Relaxed structures: Ta4W5

Films of Ta4W5 with (10-10) faces were cut to different thicknesses. Each has the bulk's composition, and bare surfaces. Indices refer to the conventional cell of the ordered crystal (P-3m1). On the cubic axes of the simpler crystal in which Ta and W aren't told apart, (10-10) is of the type {211}. The in-plane lattice was held at the bulk's, and all atoms relaxed.

The (10-10) surface of Ta4W5 (P-3m1), 3.9 Å film, relaxed in r2SCAN:
9
Lattice="4.5513 0 0 0 8.3651 0 0 0 15.6109" pbc="T T F"
Ta 0 7.348 6.577
W 0 1.731 6.684
W 0 4.425 6.667
W 2.276 0 7.805
Ta 2.276 2.764 7.832
Ta 2.276 5.601 7.779
W 0 3.94 8.944
W 0 6.634 8.927
Ta 0 1.017 9.033

The (10-10) surface of Ta4W5 (P-3m1), 3.9 Å film, relaxed in PBEsol:
9
Lattice="4.5222 0 0 0 8.3336 0 0 0 15.6109" pbc="T T F"
Ta 0 7.336 6.578
W 0 1.734 6.697
W 0 4.431 6.673
W 2.261 0 7.805
Ta 2.261 2.757 7.825
Ta 2.261 5.577 7.786
W 0 3.902 8.938
W 0 6.599 8.914
Ta 0 0.998 9.033

The (10-10) surface of Ta4W5 (P-3m1), 7.8 Å film, relaxed in r2SCAN:
18
Lattice="4.5513 0 0 0 8.3651 0 0 0 19.5272" pbc="T T F"
W 0 1.743 6.632
Ta 0 7.32 6.602
W 0 4.434 6.69
Ta 2.276 5.619 7.739
W 2.276 0.02 7.762
Ta 2.276 2.756 7.773
Ta 0 0.93 9.106
W 0 3.756 9.101
W 0 6.484 9.094
W 2.276 1.882 10.434
W 2.276 4.609 10.426
Ta 2.276 7.435 10.421
Ta 0 2.747 11.789
Ta 0 5.609 11.755
W 0 8.345 11.765
W 2.276 3.931 12.837
Ta 2.276 1.046 12.925
W 2.276 6.622 12.895

The (10-10) surface of Ta4W5 (P-3m1), 7.8 Å film, relaxed in PBEsol:
18
Lattice="4.5222 0 0 0 8.3336 0 0 0 19.5272" pbc="T T F"
Ta 0 7.307 6.617
W 0 1.747 6.653
W 0 4.432 6.704
W 2.261 0.018 7.779
Ta 2.261 2.747 7.781
Ta 2.261 5.594 7.752
Ta 0 0.925 9.116
W 0 3.739 9.109
W 0 6.459 9.098
W 2.261 1.875 10.429
W 2.261 4.595 10.418
Ta 2.261 7.409 10.412
Ta 0 5.586 11.746
W 0 8.316 11.748
Ta 0 2.739 11.775
W 2.261 3.902 12.823
Ta 2.261 1.026 12.91
W 2.261 6.586 12.874

The (10-10) surface of Ta4W5 (P-3m1), 11.7 Å film, relaxed in r2SCAN:
27
Lattice="4.5513 0 0 0 8.3651 0 0 0 23.4435" pbc="T T F"
W 0 1.758 6.617
Ta 0 7.334 6.597
W 0 4.439 6.676
W 2.276 0.017 7.735
Ta 2.276 2.758 7.74
Ta 2.276 5.611 7.741
Ta 0 0.931 9.092
W 0 3.758 9.094
W 0 6.485 9.074
W 2.276 1.895 10.407
W 2.276 4.587 10.414
Ta 2.276 7.436 10.409
W 0 0 11.722
Ta 0 2.748 11.738
Ta 0 5.617 11.706
Ta 2.276 0.929 13.034
W 2.276 3.778 13.029
W 2.276 6.47 13.036
W 0 4.607 14.349
W 0 1.88 14.369
Ta 0 7.434 14.352
Ta 2.276 2.754 15.703
Ta 2.276 5.607 15.704
W 2.276 8.348 15.708
Ta 0 1.031 16.847
W 0 3.926 16.768
W 0 6.607 16.827

The (10-10) surface of Ta4W5 (P-3m1), 11.7 Å film, relaxed in PBEsol:
27
Lattice="4.5222 0 0 0 8.3336 0 0 0 23.4435" pbc="T T F"
W 0 1.767 6.65
Ta 0 7.322 6.625
W 0 4.444 6.701
W 2.261 0.016 7.765
Ta 2.261 2.753 7.758
Ta 2.261 5.587 7.765
Ta 0 0.928 9.112
W 0 3.741 9.113
W 0 6.463 9.092
W 2.261 1.889 10.415
W 2.261 4.577 10.418
Ta 2.261 7.41 10.416
W 0 0 11.722
Ta 0 2.742 11.737
Ta 0 5.592 11.707
Ta 2.261 0.924 13.028
W 2.261 3.757 13.025
W 2.261 6.445 13.029
W 0 4.592 14.331
Ta 0 7.406 14.332
W 0 1.871 14.352
Ta 2.261 2.746 15.678
Ta 2.261 5.581 15.685
W 2.261 8.318 15.679
W 0 3.89 16.742
Ta 0 1.011 16.819
W 0 6.567 16.794

The (10-10) surface of Ta4W5 (P-3m1), 15.7 Å film, relaxed in r2SCAN:
36
Lattice="4.5513 0 0 0 8.3651 0 0 0 27.3598" pbc="T T F"
W 0 1.744 6.594
Ta 0 7.327 6.578
W 0 4.432 6.659
W 2.276 0.013 7.72
Ta 2.276 2.753 7.724
Ta 2.276 5.606 7.727
Ta 0 0.922 9.073
W 0 3.75 9.076
W 0 6.476 9.057
W 2.276 1.89 10.386
W 2.276 4.585 10.392
Ta 2.276 7.428 10.395
W 0 0.001 11.698
Ta 0 2.751 11.715
Ta 0 5.611 11.7
Ta 2.276 0.933 13.021
W 2.276 3.779 13.019
W 2.276 6.477 13.018
W 0 1.888 14.341
W 0 4.586 14.341
Ta 0 7.433 14.339
Ta 2.276 5.614 15.645
Ta 2.276 2.754 15.66
W 2.276 8.364 15.661
Ta 0 0.938 16.964
W 0 3.78 16.967
W 0 6.475 16.974
W 2.276 1.889 18.303
W 2.276 4.615 18.284
Ta 2.276 7.443 18.286
Ta 0 2.759 19.633
Ta 0 5.612 19.635
W 0 8.352 19.64
W 2.276 3.933 20.701
Ta 2.276 1.038 20.782
W 2.276 6.621 20.766

The (10-10) surface of Ta4W5 (P-3m1), 15.7 Å film, relaxed in PBEsol:
36
Lattice="4.5222 0 0 0 8.3336 0 0 0 27.3598" pbc="T T F"
W 0 1.753 6.639
Ta 0 7.315 6.616
W 0 4.437 6.695
W 2.261 0.012 7.765
Ta 2.261 2.748 7.758
Ta 2.261 5.583 7.764
Ta 0 0.919 9.105
W 0 3.734 9.106
W 0 6.454 9.087
W 2.261 1.882 10.407
W 2.261 4.575 10.409
Ta 2.261 7.401 10.414
W 0 0.001 11.713
Ta 0 2.746 11.726
Ta 0 5.585 11.712
Ta 2.261 0.929 13.027
W 2.261 3.759 13.025
W 2.261 6.454 13.023
W 0 1.879 14.336
W 0 4.575 14.335
Ta 0 7.405 14.333
Ta 2.261 2.748 15.648
Ta 2.261 5.587 15.634
W 2.261 8.332 15.647
Ta 0 0.932 16.945
W 0 3.759 16.951
W 0 6.452 16.953
W 2.261 1.88 18.273
W 2.261 4.599 18.254
Ta 2.261 7.415 18.254
Ta 0 2.75 19.596
Ta 0 5.585 19.601
W 0 8.322 19.595
Ta 2.261 1.018 20.744
W 2.261 3.897 20.665
W 2.261 6.58 20.721
